Crystal record: KNaLiAg3P2 (R3m)

KNaLiAg3P2 was derived from KNa2Au3P2 (R-3m; itself a constructed crystal) by replacing 50% of the Na by Li in an ordered pattern, then replacing Au by Ag.

Method
Structure relaxed by r2SCAN in the program VASP. Also run on that structure: the hybrid HSE06 (Quantum ESPRESSO). Relaxed separately: PBEsol (VASP).

Computing times, on virtual CPUs of a shared Intel Xeon server
Method | k-points | One run
r2SCAN (VASP) | 6×6×6 | not given
PBEsol (VASP) | 6×6×6 | not given
MS2 (VASP) | 6×6×6 | not given
HLE17 (VASP) | 6×6×6 | not given
SOGGA11-X (VASP) | 3×3×3 | not given
HSE06 (Quantum ESPRESSO) | 3×3×3 | 11 min on 16 CPUs
One run is the wall time to compute the 8-atom cell from scratch, at fixed geometry with those k-points, plus any analysis of its bands, orbitals and charges, which differs between methods.

A machine-learned potential finds that this structure, once disturbed, distorts and gains at least 8 meV per atom. The HSE06 k-mesh misses a band edge, which was reached by a step of 0.28 eV along the r2SCAN bands. The formation energy's elemental references include orthorhombic P. Optical values are for the mean permittivity over polarisations, from direct transitions, broadened by 0.1 eV or more, and lack excitons, local fields and phonons. They have a k-mesh of their own (10×10×10), which can leave them a few per cent off. For HSE06 they come from the transitions of r2SCAN, all moved by the difference between the direct gaps, which can jump by a few tenths of an eV where that gap changes its k-point or its bands. The onset of absorption is not the band gap. In tests on known crystals, it was typically 23% too low in PBEsol and 8% too low in r2SCAN, but 9% too high with the hybrid HSE06.

Structure
data_KNaLiAg3P2
_symmetry_space_group_name_H-M 'R3m'
_symmetry_Int_Tables_number 160
_cell_length_a 5.638
_cell_length_b 5.638
_cell_length_c 19.365
_cell_angle_alpha 90
_cell_angle_beta 90
_cell_angle_gamma 120
loop_
_atom_site_label
_atom_site_fract_x
_atom_site_fract_y
_atom_site_fract_z
Li1 0 0 0.6027
Na1 0 0 0.4076
P1 0 0 0.7367
P2 0 0 0.2593
K1 0 0 0.998
Ag1 0.3333 0.1666 0.1652

Properties
Property | Method and value
Band gap (eV) | r2SCAN gives 0.75, HSE06 gives 1.06, PBEsol gives 0.38
Formation energy (eV/atom) | r2SCAN gives −0.356, PBEsol gives −0.283
Volume per atom (Å³) | r2SCAN gives 22.21, PBEsol gives 21.60
Onset of strong absorption (10 per μm), in eV | r2SCAN gives 1.53, HSE06 gives 1.80, PBEsol gives 1.18

In r2SCAN the valence edge is mainly Ag d and P p. SOGGA11-X typically makes a semiconductor's gap 1.6 eV too wide. The hybrid SOGGA11-X in the program VASP disagrees on the band gap, giving 2.56 eV. HLE17 in the program VASP disagrees on the band gap, giving 1.38 eV.

Stability
At 0 K, PBEsol finds it unstable against strain.